Relaxed surfaces of PdZn (P4/mmm)

Miller indices refer to the conventional cell with roughly a = 2.9 Å, c = 3.4 Å. A slab's termination, or an adsorbate's site, needn't be the most stable one. Unless it was free, the lattice is the bulk crystal's, which may come from another functional.

A (101) slab (7 Pd and 7 Zn atoms), relaxed in r2SCAN:
14
Lattice="2.8846 0 0 0 4.4178 0 0 0 27.3889" pbc="T T F"
Zn 1.442 2.477 7.05
Pd 0 0.276 7.257
Pd 0 2.602 9.302
Zn 1.442 0.403 9.36
Pd 0 0.676 11.52
Zn 1.442 2.884 11.49
Zn 1.442 0.976 13.694
Pd 0 3.185 13.694
Pd 0 1.276 15.869
Zn 1.442 3.485 15.899
Zn 1.442 1.549 18.028
Pd 0 3.768 18.087
Pd 0 1.676 20.132
Zn 1.442 3.893 20.339

A (110) slab (8 Pd and 8 Zn atoms), relaxed in r2SCAN:
16
Lattice="3.346 0 0 0 4.0795 0 0 0 28.5583" pbc="T T F"
Zn 1.673 2.04 7.118
Pd 0 0 7.214
Zn 1.673 0 9.181
Pd 0 2.04 9.189
Pd 0 0 11.212
Zn 1.673 2.04 11.227
Zn 1.673 0 13.249
Pd 0 2.04 13.267
Pd 0 0 15.291
Zn 1.673 2.04 15.309
Zn 1.673 0 17.331
Pd 0 2.04 17.346
Pd 0 0 19.369
Zn 1.673 2.04 19.377
Pd 0 2.04 21.344
Zn 1.673 0 21.44

A (112) slab (24 Pd and 24 Zn atoms), relaxed in r2SCAN:
48
Lattice="5.2762 0 0 0 8.159 0 0 0 29.8027" pbc="T T F"
Zn 2.877 0 7.273
Pd 0.272 0 7.452
Zn 1.216 2.157 8.406
Zn 1.216 6.002 8.406
Pd 3.828 2.023 8.545
Pd 3.828 6.136 8.545
Zn 4.896 4.08 9.598
Pd 2.253 4.08 9.748
Pd 2.119 0 9.754
Zn 4.779 0 9.827
Pd 0.573 2.061 11.021
Pd 0.573 6.098 11.021
Zn 3.214 2.031 11.052
Zn 3.214 6.128 11.052
Zn 1.611 0 12.322
Pd 4.256 0 12.346
Zn 1.639 4.08 12.309
Pd 4.271 4.08 12.295
Zn 0.039 2.043 13.606
Pd 2.673 2.04 13.616
Zn 0.039 6.116 13.606
Pd 2.673 6.119 13.616
Pd 1.091 0 14.913
Zn 3.722 0 14.925
Pd 1.088 4.08 14.89
Zn 3.733 4.08 14.878
Zn 2.141 2.037 16.197
Pd 4.782 2.04 16.186
Zn 2.141 6.122 16.197
Pd 4.782 6.119 16.186
Zn 0.54 0 17.494
Pd 3.184 0 17.508
Zn 0.569 4.08 17.481
Pd 3.2 4.08 17.457
Pd 1.606 2.019 18.782
Zn 4.241 2.049 18.751
Pd 1.606 6.14 18.782
Zn 4.241 6.11 18.751
Pd 0.061 4.08 20.048
Zn 2.677 4.08 19.976
Pd 5.202 0 20.055
Zn 2.56 0 20.205
Pd 3.628 2.057 21.258
Pd 3.628 6.102 21.258
Zn 0.964 1.923 21.397
Zn 0.964 6.236 21.397
Pd 1.907 4.08 22.351
Zn 4.578 4.08 22.529

A (211) slab (26 Pd and 26 Zn atoms), relaxed in r2SCAN:
52
Lattice="5.2762 0 0 1.0897 8.7682 0 0 0 29.9279" pbc="T T F"
Zn 3.633 8.761 7.245
Pd 6.271 8.663 7.378
Zn 0.987 2.105 8.263
Zn 1.55 6.359 8.327
Pd 3.595 2.008 8.425
Pd 4.174 6.517 8.402
Zn 4.718 4.162 9.341
Pd 2.07 4.137 9.493
Pd 2.601 8.551 9.617
Zn 5.233 8.543 9.651
Pd 5.285 1.931 10.734
Zn 3.128 6.232 10.73
Pd 5.769 6.216 10.75
Zn 2.624 1.891 10.794
Zn 1.103 3.971 11.938
Pd 3.747 4.007 11.914
Pd 4.168 8.336 11.988
Zn 1.527 8.369 11.967
Zn 4.19 1.703 13.145
Pd 2.133 6.085 13.143
Pd 1.545 1.684 13.181
Zn 4.772 6.074 13.16
Zn 2.665 3.789 14.327
Pd 5.296 3.797 14.354
Zn 3.152 8.178 14.386
Pd 5.796 8.18 14.371
Zn 1.092 5.892 15.542
Zn 0.489 1.513 15.601
Pd 3.135 1.505 15.574
Pd 3.724 5.89 15.557
Pd 1.609 3.618 16.747
Zn 4.24 3.599 16.783
Pd 2.111 7.985 16.785
Zn 4.748 7.996 16.767
Pd 5.352 5.734 17.94
Zn 2.051 1.331 17.99
Pd 4.683 1.295 18.014
Zn 2.717 5.701 17.961
Zn 0.531 3.411 19.134
Pd 3.145 3.371 19.193
Zn 1.116 7.839 19.198
Pd 3.751 7.854 19.178
Pd 1.643 5.519 20.311
Zn 4.287 5.527 20.277
Pd 1.084 1.165 20.435
Zn 3.713 1.14 20.587
Pd 4.836 3.294 21.503
Pd 5.346 7.553 21.526
Zn 2.694 7.711 21.601
Zn 2.167 3.197 21.665
Pd 3.25 5.408 22.55
Zn 5.887 5.31 22.683
